Relaxed structures: Pnma GeSe(001) on P21/m HfSe3(001)

1 cell of GeSe(001) on 2 of HfSe3(001), with [010] along [010]; the film is strained by −1.4% and −1.7% in the plane and +2.1% along its normal. The learned potential PET-MAD placed the film on the substrate, for up to three pairs of terminations. DFT then relaxed up to 6 Å on each side of the interface, with the rest of the substrate held and the rest of the film rigid, and the same atoms of each slab alone.

The interface (20 Ge, 12 Hf and 56 Se atoms), relaxed in r2SCAN+rVV10:
88
Lattice="3.723 0 0 0 10.7531 0 0 0 64.8" pbc="T T F"
Se 0.925 2.143 6.906
Se 0.932 5.163 6.885
Se 0.925 7.519 6.906
Se 0.932 10.54 6.885
Hf 2.79 0.96 8.506
Hf 2.79 6.336 8.506
Se 2.792 3.65 9.496
Se 2.792 9.026 9.496
Se 0.93 0.956 10.476
Se 0.93 6.333 10.476
Hf 0.931 3.645 11.463
Hf 0.931 9.022 11.463
Se 2.792 2.452 13.061
Se 2.792 4.816 13.093
Se 2.792 7.828 13.061
Se 2.792 10.193 13.093
Se 0.931 1.014 16.303
Se 0.931 3.378 16.336
Se 0.931 6.39 16.303
Se 0.931 8.754 16.336
Hf 2.792 2.184 17.933
Hf 2.792 7.561 17.933
Se 2.792 4.875 18.912
Se 2.792 10.252 18.912
Se 0.931 2.185 19.9
Se 0.931 7.561 19.9
Hf 0.931 4.876 20.878
Hf 0.931 10.253 20.878
Se 2.792 0.67 22.508
Se 2.792 3.683 22.476
Se 2.792 6.047 22.508
Se 2.792 9.059 22.476
Se 0.931 2.244 25.719
Se 0.931 7.621 25.719
Se 0.931 4.609 25.751
Se 0.931 9.985 25.751
Hf 2.792 3.415 27.348
Hf 2.792 8.792 27.348
Se 2.791 0.726 28.334
Se 2.792 6.107 28.326
Se 0.93 3.409 29.32
Se 0.93 8.788 29.317
Hf 0.929 0.706 30.301
Hf 0.93 6.118 30.291
Se 2.788 1.867 31.945
Se 2.792 4.91 31.859
Se 2.793 10.26 31.905
Se 2.79 7.27 31.959
Ge 0.919 3.311 34.396
Se 0.916 1.002 35.53
Se 2.78 4.239 35.839
Ge 2.778 6.822 36.19
Ge 2.777 1.42 37.24
Se 0.916 6.528 37.888
Se 2.777 9.692 37.869
Ge 0.916 3.966 38.483
Ge 0.915 9.407 39.595
Se 2.778 4.291 40.187
Se 0.917 1.129 40.291
Ge 2.779 6.772 40.782
Ge 2.778 1.395 42.011
Se 0.916 6.503 42.5
Se 2.775 9.67 42.637
Ge 0.912 4.028 43.113
Ge 0.914 9.402 44.35
Se 2.775 4.296 44.829
Se 0.917 1.129 44.958
Ge 2.779 6.772 45.449
Ge 2.778 1.395 46.678
Se 0.916 6.503 47.166
Se 2.775 9.67 47.304
Ge 0.912 4.028 47.78
Ge 0.914 9.402 49.017
Se 2.775 4.296 49.495
Se 0.917 1.129 49.624
Ge 2.779 6.772 50.116
Ge 2.778 1.395 51.345
Se 0.916 6.503 51.833
Se 2.775 9.67 51.97
Ge 0.912 4.034 52.519
Ge 0.914 9.341 53.668
Se 2.775 4.32 54.222
Se 0.917 1.1 54.323
Ge 2.775 6.802 54.9
Ge 2.778 1.424 56.002
Se 2.779 9.62 56.521
Se 0.913 6.382 56.584
Ge 0.917 8.598 57.893

The strained slab of Pnma GeSe(001) alone (20 Ge and 20 Se atoms), relaxed in r2SCAN+rVV10:
40
Lattice="3.723 0 0 0 10.7531 0 0 0 38.4" pbc="T T F"
Ge 0.91 3.229 7.41
Se 0.909 0.996 8.687
Se 2.772 4.216 8.814
Ge 2.772 6.798 9.278
Ge 2.77 1.421 10.391
Se 0.91 6.49 10.971
Se 2.771 9.684 11.011
Ge 0.911 3.941 11.6
Ge 0.909 9.396 12.733
Se 2.772 4.274 13.301
Se 0.91 1.115 13.425
Ge 2.772 6.758 13.916
Ge 2.771 1.382 15.145
Se 0.909 6.489 15.634
Se 2.768 9.656 15.771
Ge 0.905 4.014 16.247
Ge 0.906 9.388 17.484
Se 2.768 4.282 17.963
Se 0.91 1.115 18.092
Ge 2.772 6.758 18.583
Ge 2.771 1.382 19.812
Se 0.909 6.489 20.3
Se 2.768 9.656 20.438
Ge 0.905 4.014 20.914
Ge 0.906 9.388 22.151
Se 2.768 4.282 22.63
Se 0.91 1.115 22.759
Ge 2.772 6.758 23.25
Ge 2.771 1.382 24.479
Se 0.909 6.489 24.967
Se 2.768 9.656 25.104
Ge 0.905 4.02 25.653
Ge 0.907 9.327 26.802
Se 2.768 4.306 27.356
Se 0.91 1.086 27.457
Ge 2.767 6.788 28.034
Ge 2.771 1.41 29.136
Se 0.906 6.368 29.718
Se 2.772 9.606 29.655
Ge 0.91 8.584 31.027
